Relaxed surfaces of Ta4In (C2/m)

Miller indices refer to the conventional cell with roughly a = 13.7 Å, b = 4.8 Å, c = 2.9 Å, beta = 96.8°. A slab's termination, or an adsorbate's site, needn't be the most stable one. Unless it was free, the lattice is the bulk crystal's, which may come from another functional.

A (100) slab (2 In and 8 Ta atoms), relaxed in RPBE with the first 4 atoms held:
10
Lattice="2.9277 0 0 0 4.8041 0 0 0 27.2055" pbc="T T F"
Ta 2.842 2.402 11.467
Ta 1.891 0 12.886
In 0.825 2.402 14.319
Ta 2.685 0 15.752
In 0.149 0 7.46
Ta 1.748 2.402 8.861
Ta 0.9 0 10.328
Ta 1.656 2.402 17.147
Ta 0.713 0 18.388
Ta 2.617 2.402 19.603

A (100) slab with H added as an adsorbate (1 H, 4 In and 16 Ta atoms), relaxed in RPBE with the first 14 atoms held:
21
Lattice="2.9277 4.8041 0 -2.9277 4.8041 0 0 0 27.2055" pbc="T T F"
In -2.779 4.804 6.21
In 0.149 4.804 6.21
Ta -1.18 2.402 7.611
Ta -1.18 7.206 7.611
Ta -2.028 4.804 9.078
Ta 0.9 4.804 9.078
Ta -0.085 2.402 10.217
Ta -0.085 7.206 10.217
Ta -1.036 4.804 11.636
Ta 1.891 4.804 11.636
In 0.825 2.402 13.069
In 0.825 7.206 13.069
Ta -0.242 4.804 14.502
Ta 2.685 4.804 14.502
Ta -1.281 2.402 15.916
Ta -1.262 7.206 15.885
Ta -2.188 4.821 17.126
Ta 0.74 4.788 17.126
Ta -0.308 2.403 18.39
Ta -0.244 7.205 18.39
H 1.169 7.21 19.73

A (100) slab with H added as an adsorbate (1 H, 4 In and 16 Ta atoms), relaxed in RPBE with the first 14 atoms held:
21
Lattice="2.9277 4.8041 0 -2.9277 4.8041 0 0 0 27.2055" pbc="T T F"
In -2.779 4.804 6.21
In 0.149 4.804 6.21
Ta -1.18 2.402 7.611
Ta -1.18 7.206 7.611
Ta -2.028 4.804 9.078
Ta 0.9 4.804 9.078
Ta -0.085 2.402 10.217
Ta -0.085 7.206 10.217
Ta -1.036 4.804 11.636
Ta 1.891 4.804 11.636
In 0.825 2.402 13.069
In 0.825 7.206 13.069
Ta -0.242 4.804 14.502
Ta 2.685 4.804 14.502
Ta -1.237 2.398 15.873
Ta -1.252 7.19 15.908
Ta 0.748 4.823 17.106
Ta -2.154 4.786 17.229
Ta -0.289 2.493 18.334
Ta -0.353 7.108 18.399
H -1.901 3.65 18.948
